Relaxed crystal structures

SrZnO2 (Pnma), relaxed in PBE0:
{"group": "Pnma", "cell": {"a": 5.844, "b": 3.333, "c": 11.325}, "sites": [["Sr", "4c", 0.1868, 0.25, 0.1315], ["Zn", "4c", 0.2967, 0.25, 0.8692], ["O", "4c", 0.0529, 0.25, 0.7409], ["O", "4c", 0.263, 0.25, 0.4591]]}
